Relaxed structures: P42/mnm TiO2(100) on Pm-3m LaAlO3(110)

3 cells of TiO2(100) on 2 of LaAlO3(110), with [01-1] along [1-10]; the film is strained by +4.2% and −5.0% in the plane and +1.0% along its normal. The learned potential PET-MAD placed the film on the substrate, for up to three pairs of terminations. DFT then relaxed up to 6 Å on each side of the interface, with the rest of the substrate held and the rest of the film rigid, and the same atoms of each slab alone.

The interface (14 Al, 14 La, 90 O and 24 Ti atoms), relaxed in r2SCAN+rVV10:
142
Lattice="0 5.3384 0 -7.5497 0 0 0 0 50.4" pbc="T T F"
O -5.662 4.324 6.76
O -1.887 4.324 6.76
O -7.549 2.528 7.661
O -3.774 2.528 7.661
La -3.774 5.275 7.725
La 0.001 5.275 7.725
Al -5.661 2.824 7.834
Al -1.886 2.824 7.834
O -5.661 1.278 8.969
O -1.886 1.278 8.969
O -5.662 3.895 9.286
O -1.887 3.895 9.286
Al -5.661 0.003 10.444
O -3.775 0.019 10.445
Al -1.887 0.003 10.444
O 0 0.019 10.445
La -3.777 2.647 10.47
La -0.002 2.647 10.47
O -5.662 1.38 11.738
O -1.887 1.38 11.738
O -5.66 4.064 11.852
O -1.885 4.064 11.852
La -3.775 0 13.12
La 0 0 13.12
Al -5.662 2.669 13.12
O -3.775 2.669 13.12
Al -1.887 2.669 13.12
O 0 2.669 13.12
O -5.662 1.335 14.455
O -1.887 1.335 14.455
O -5.662 4.004 14.455
O -1.887 4.004 14.455
Al -5.662 0 15.79
O -3.775 0 15.79
Al -1.887 0 15.79
O 0 0 15.79
La -3.775 2.669 15.79
La 0 2.669 15.79
O -5.662 1.335 17.124
O -1.887 1.335 17.124
O -5.662 4.004 17.124
O -1.887 4.004 17.124
La -3.775 0 18.459
La 0 0 18.459
Al -5.662 2.669 18.459
O -3.775 2.669 18.459
Al -1.887 2.669 18.459
O 0 2.669 18.459
O -5.713 1.308 19.77
O -5.668 3.977 19.826
O -1.874 4.042 19.76
O -1.845 1.375 19.852
O -3.774 0.058 21.032
Al -5.648 0.009 21.113
La -0.011 2.665 21.124
Al -1.902 5.324 21.136
La -3.768 2.671 21.15
O -7.548 5.298 21.193
O -5.598 1.37 22.44
O -2.047 3.935 22.405
O -5.524 4.053 22.528
O -1.924 1.242 22.615
O -0.006 2.808 23.526
La -3.808 0.011 23.692
La -7.539 5.295 23.726
Al -5.68 2.652 23.843
Al -1.851 2.704 23.915
O -3.753 2.604 24
O -1.718 4.268 25.014
O -6.11 1.27 25.068
O -5.835 3.804 25.325
O -1.311 1.554 25.448
O -3.812 0.15 25.992
Ti -2.061 0.024 26.472
Ti -7.075 1.811 26.518
Ti -4.651 3.876 26.736
O -0.186 0.316 27.329
O -5.325 2.164 27.443
O -2.813 3.755 27.406
O -0.271 3.043 27.905
O -2.721 1.172 28.103
O -5.342 4.815 28.085
Ti -1.934 2.794 28.766
Ti -4.464 1.183 28.873
Ti -7.111 4.704 28.988
O -6.374 0.931 29.749
O -3.833 2.702 29.75
O -1.305 4.482 29.714
O -3.843 0.033 30.346
O -1.305 1.816 30.344
O -6.359 3.592 30.325
Ti -2.06 0.199 31.195
Ti -7.093 1.978 31.195
Ti -4.577 3.757 31.195
O -0.297 0.37 32.073
O -5.33 2.149 32.073
O -2.813 3.929 32.073
O -2.814 1.259 32.633
O -0.297 3.039 32.633
O -5.33 4.818 32.633
Ti -4.576 1.089 33.512
Ti -2.06 2.868 33.512
Ti -7.093 4.648 33.512
O -6.34 0.919 34.39
O -3.823 2.698 34.39
O -1.307 4.478 34.39
O -3.823 0.028 34.95
O -1.307 1.807 34.95
O -6.34 3.587 34.95
Ti -2.06 0.199 35.829
Ti -7.093 1.978 35.829
Ti -4.577 3.757 35.829
O -0.297 0.37 36.707
O -5.33 2.149 36.707
O -2.813 3.929 36.707
O -2.814 1.259 37.267
O -0.297 3.039 37.267
O -5.33 4.818 37.267
Ti -4.576 1.089 38.146
Ti -2.06 2.868 38.146
Ti -7.093 4.648 38.146
O -6.312 0.871 39.027
O -3.796 2.651 39.027
O -1.279 4.43 39.027
O -1.287 1.768 39.61
O -6.32 3.548 39.61
O -3.804 5.327 39.61
Ti -2.099 0.227 40.466
Ti -7.132 2.006 40.466
Ti -4.615 3.786 40.466
O -0.23 0.28 41.326
O -5.263 2.06 41.326
O -2.747 3.839 41.326
O -2.689 1.094 41.968
O -0.172 2.873 41.968
O -5.205 4.653 41.968
Ti -4.636 1.169 42.759
Ti -2.12 2.949 42.759
Ti -7.153 4.729 42.759
O -6.199 0.712 43.664
O -3.683 2.491 43.664
O -1.166 4.271 43.664

The strained slab of P42/mnm TiO2(100) alone (48 O and 24 Ti atoms), relaxed in r2SCAN+rVV10:
72
Lattice="0 5.3384 0 -7.5497 0 0 0 0 32" pbc="T T F"
O -1.179 1.615 7.011
O -6.212 3.395 7.011
O -3.696 5.174 7.011
Ti -2.132 0.293 7.912
Ti -7.165 2.072 7.912
Ti -4.649 3.852 7.912
O -0.191 0.218 8.708
O -5.224 1.998 8.708
O -2.707 3.777 8.708
O -2.757 1.178 9.355
O -0.241 2.958 9.355
O -5.274 4.737 9.355
Ti -4.612 1.13 10.202
Ti -2.095 2.91 10.202
Ti -7.128 4.689 10.202
O -6.335 0.898 11.061
O -3.818 2.678 11.061
O -1.302 4.457 11.061
O -3.816 0.005 11.652
O -1.3 1.784 11.652
O -6.333 3.564 11.652
Ti -2.07 0.209 12.524
Ti -7.103 1.988 12.524
Ti -4.586 3.768 12.524
O -0.306 0.38 13.402
O -5.339 2.159 13.402
O -2.823 3.939 13.402
O -2.823 1.27 13.962
O -0.306 3.049 13.962
O -5.34 4.829 13.962
Ti -4.585 1.099 14.841
Ti -2.069 2.878 14.841
Ti -7.102 4.658 14.841
O -6.349 0.929 15.719
O -3.833 2.708 15.719
O -1.316 4.488 15.719
O -3.832 0.038 16.279
O -1.316 1.818 16.279
O -6.349 3.597 16.279
Ti -2.07 0.209 17.158
Ti -7.103 1.988 17.158
Ti -4.586 3.768 17.158
O -0.306 0.38 18.036
O -5.339 2.159 18.036
O -2.823 3.939 18.036
O -2.823 1.27 18.596
O -0.306 3.049 18.596
O -5.34 4.829 18.596
Ti -4.585 1.099 19.475
Ti -2.069 2.878 19.475
Ti -7.102 4.658 19.475
O -6.321 0.881 20.356
O -3.805 2.661 20.356
O -1.288 4.44 20.356
O -1.296 1.778 20.939
O -6.329 3.558 20.939
O -3.813 5.337 20.939
Ti -2.108 0.237 21.795
Ti -7.141 2.017 21.795
Ti -4.625 3.796 21.795
O -0.24 0.29 22.655
O -5.273 2.07 22.655
O -2.756 3.849 22.655
O -2.698 1.104 23.297
O -0.181 2.884 23.297
O -5.215 4.663 23.297
Ti -4.646 1.18 24.088
Ti -2.129 2.959 24.088
Ti -7.162 4.739 24.088
O -6.208 0.722 24.993
O -3.692 2.502 24.993
O -1.175 4.281 24.993
